Relaxed structures from a DFT study of a Si dangling bond (backed by two C and one N) near the interface of nitrided SiO2 on 4H-SiC(11-20)

They can include metastable forms and reference structures, such as a clean host or a free molecule. Learned potentials proposed many of the starting structures, and made any amorphous part.

A reaction's end (C68H5N12O61Si107, net moment 1 μB), relaxed in HSE06:
253
Lattice="10.6618 0 0 0 10.0772 0 0.2082 1.0451 27.3764" pbc="T T T"
Si 2.621 0.171 0.614
C 2.698 2.137 0.58
Si 0.933 2.885 0.679
Si 9.952 5.39 0.695
Si 6.199 7.813 0.722
C 6.29 9.681 0.725
Si 8.002 0.379 0.751
Si 6.265 2.848 0.776
Si 4.584 5.283 0.802
Si 0.937 7.841 0.794
N 0.875 4.643 0.878
N 6.2 4.601 0.919
N 4.629 7.033 0.921
N 10.017 7.135 0.928
N 1.001 9.599 0.874
N 7.834 2.115 0.962
C 8.93 4.66 2.127
C 3.612 9.659 2.138
Si 0.071 0.234 2.187
Si 5.368 0.265 2.213
C 0.038 2.123 2.153
Si 3.578 2.743 2.214
Si 8.908 2.767 2.192
C 3.577 4.64 2.238
Si 1.818 5.274 2.222
Si 7.161 5.279 2.211
C 1.88 7.152 2.236
C 7.207 7.166 2.161
Si 3.649 7.752 2.219
Si 8.982 7.793 2.199
C 8.961 9.691 2.174
C 5.341 2.147 2.251
Si 2.715 0.216 3.718
Si 8.065 0.246 3.743
C 2.689 2.115 3.737
Si 0.916 2.749 3.736
Si 9.819 5.278 3.731
Si 6.299 7.796 3.738
C 6.283 9.689 3.736
C 8.059 2.148 3.765
Si 6.267 2.763 3.766
C 0.932 4.642 3.76
C 6.283 4.657 3.768
Si 4.494 5.273 3.771
C 4.519 7.173 3.774
C 9.832 7.178 3.762
Si 0.957 7.791 3.764
C 0.935 9.683 3.752
Si 0.057 0.237 5.29
Si 5.391 0.237 5.276
C 0.045 2.13 5.284
C 5.377 2.131 5.292
Si 3.597 2.748 5.279
Si 8.935 2.759 5.297
C 3.602 4.638 5.296
C 8.937 4.648 5.277
Si 1.826 5.271 5.291
Si 7.163 5.281 5.294
C 1.843 7.167 5.294
C 7.176 7.175 5.279
Si 3.62 7.795 5.295
Si 8.949 7.797 5.292
C 3.612 9.683 5.269
C 8.943 9.685 5.284
C 2.713 2.13 6.822
C 8.044 2.134 6.832
Si 0.938 2.754 6.819
Si 6.268 2.758 6.823
C 0.94 4.643 6.825
C 6.273 4.647 6.827
Si 4.496 5.274 6.826
Si 9.83 5.278 6.816
C 4.505 7.17 6.829
C 9.837 7.171 6.823
Si 0.951 7.794 6.822
Si 6.28 7.797 6.812
C 0.946 9.683 6.829
C 6.276 9.685 6.813
Si 2.72 10.314 6.814
Si 8.052 10.317 6.819
C 7.173 7.172 8.342
Si 5.386 10.318 8.345
C 5.377 2.134 8.352
C 10.711 2.13 8.356
Si 3.603 2.756 8.361
Si 8.935 2.755 8.365
C 3.606 4.645 8.359
C 8.938 4.644 8.354
Si 1.83 5.275 8.356
Si 7.165 5.28 8.356
C 1.842 7.17 8.35
Si 3.616 7.796 8.361
Si 8.948 7.795 8.352
C 3.61 9.686 8.355
C 8.944 9.684 8.356
Si 10.719 10.314 8.368
C 2.71 2.132 9.906
C 8.041 2.133 9.903
Si 0.932 2.751 9.895
Si 6.265 2.76 9.882
C 0.938 4.64 9.889
C 6.273 4.649 9.89
Si 4.5 5.279 9.888
Si 9.825 5.272 9.89
C 4.513 7.175 9.896
C 9.842 7.167 9.88
Si 0.957 7.792 9.882
Si 6.288 7.798 9.875
C 0.948 9.681 9.916
C 6.279 9.686 9.873
Si 2.723 10.314 9.9
Si 8.056 10.316 9.891
C 5.38 2.145 11.41
C 10.702 2.125 11.428
Si 3.592 2.762 11.445
C 8.924 4.638 11.433
C 3.62 4.654 11.422
Si 1.835 5.265 11.415
Si 7.152 5.284 11.425
C 1.854 7.171 11.4
C 7.182 7.18 11.401
Si 3.634 7.796 11.437
Si 8.968 7.797 11.411
C 3.613 9.693 11.443
C 8.942 9.689 11.43
Si 5.4 10.321 11.402
Si 8.919 2.743 11.45
Si 10.718 10.306 11.465
Si 9.846 5.282 12.939
C 9.895 7.168 12.937
C 6.297 9.69 12.939
C 2.665 2.142 13.023
C 8.018 2.124 13.025
Si 0.889 2.717 12.992
Si 6.25 2.768 12.962
C 0.931 4.621 12.957
C 6.267 4.659 13.001
Si 4.482 5.287 12.979
C 4.559 7.17 13.001
Si 1 7.787 12.952
Si 6.324 7.795 12.956
Si 2.707 10.335 12.987
Si 8.074 10.296 12.995
C 0.953 9.675 13.063
N 5.221 2.139 14.234
N 2.02 7.103 14.212
N 7.331 7.136 14.248
N 10.573 2 14.302
N 3.49 4.623 14.289
N 9.014 9.575 14.328
Si 3.643 2.873 14.448
Si 1.883 5.371 14.383
Si 7.246 5.381 14.443
Si 8.941 7.814 14.409
Si 5.347 10.456 14.352
Si 8.994 2.765 14.515
C 9.001 4.668 14.525
Si 3.59 7.822 14.459
C 3.651 9.686 14.461
Si 10.599 10.328 14.547
H 3.142 10.042 15.366
O 6.337 10.118 15.573
O 0.92 5.16 15.7
O 9.646 7.111 15.719
H 8.419 2.274 15.784
O 6.467 4.944 15.79
Si 9.984 5.505 15.888
O 4.167 7.33 15.895
O 3.15 2.529 15.979
O 0.441 9.905 16.068
O 4.156 4.686 17.101
Si 5.736 5.056 17.205
Si 6.378 10.02 17.153
Si 3.336 3.329 17.392
O 9.554 5.07 17.386
Si 4.625 7.598 17.416
O 5.122 9.121 17.612
O 7.752 9.343 17.593
O 5.828 6.569 17.747
Si 0.531 9.976 17.7
O 6.398 1.416 17.76
O 0.414 1.447 18.108
O 1.905 3.583 18.067
O 6.403 4.005 18.224
O 1.94 9.418 18.265
O 4.218 2.516 18.489
O 3.421 7.333 18.456
O 10.065 9.172 18.552
Si 5.824 2.575 18.694
Si 0.947 2.67 18.995
Si 9.873 5.023 18.964
Si 8.518 9.3 19.005
O 0.439 6.026 19.32
Si 2.736 8.497 19.337
O 10.312 3.535 19.409
O 7.906 8.035 19.794
O 8.613 5.498 19.87
O 8.256 10.601 19.942
O 3.928 9.302 20.065
O 6.299 2.343 20.202
O 1.797 2.178 20.272
O 1.782 7.891 20.498
Si 0.662 6.767 20.743
Si 8.431 6.858 20.748
Si 7.193 1.223 20.951
O 9.899 7.367 21.236
O 6.133 10.165 21.439
Si 4.553 9.788 21.467
Si 2.349 1.846 21.736
O 3.741 1.053 21.816
O 1.045 5.699 21.908
O 7.445 6.617 21.993
O 8.032 1.99 22.108
O 1.187 0.976 22.466
O 4.301 8.61 22.543
O 2.666 3.187 22.6
O 9.647 4.151 22.639
Si 8.304 3.292 23.039
O 6.983 4.236 22.963
Si 10.829 5.156 23.156
Si 6.836 5.821 23.276
O 5.305 6.333 23.55
Si 4.933 7.905 23.846
O 10.224 6.374 23.998
O 6.383 8.55 24.067
Si 1.043 10.838 24.063
Si 2.349 3.381 24.17
O 1.159 4.473 24.239
O 1.886 9.56 24.531
O 10.16 10.772 24.452
O 8.588 2.797 24.558
O 7.718 6.04 24.625
O 1.748 2.023 24.784
O 8.892 8.303 25.02
O 7.564 10.546 24.971
O 3.586 3.798 25.096
Si 9.116 6.711 25.105
O 3.996 8.234 25.136
Si 8.896 1.349 25.2
Si 7.432 8.965 25.192
Si 2.834 9.172 25.781
H 0.408 4.059 25.936
H 7.69 4.428 26.399
Si 4.017 4 26.642
O 9.548 6.195 26.573
O 6.926 8.433 26.625
O 3.372 10.49 26.625
O 9.117 1.272 26.787
O 0.239 3.582 26.756
O 1.882 8.368 26.811
O 5.549 3.445 26.858
O 4.108 5.623 26.87
H 5.968 11.076 27.207
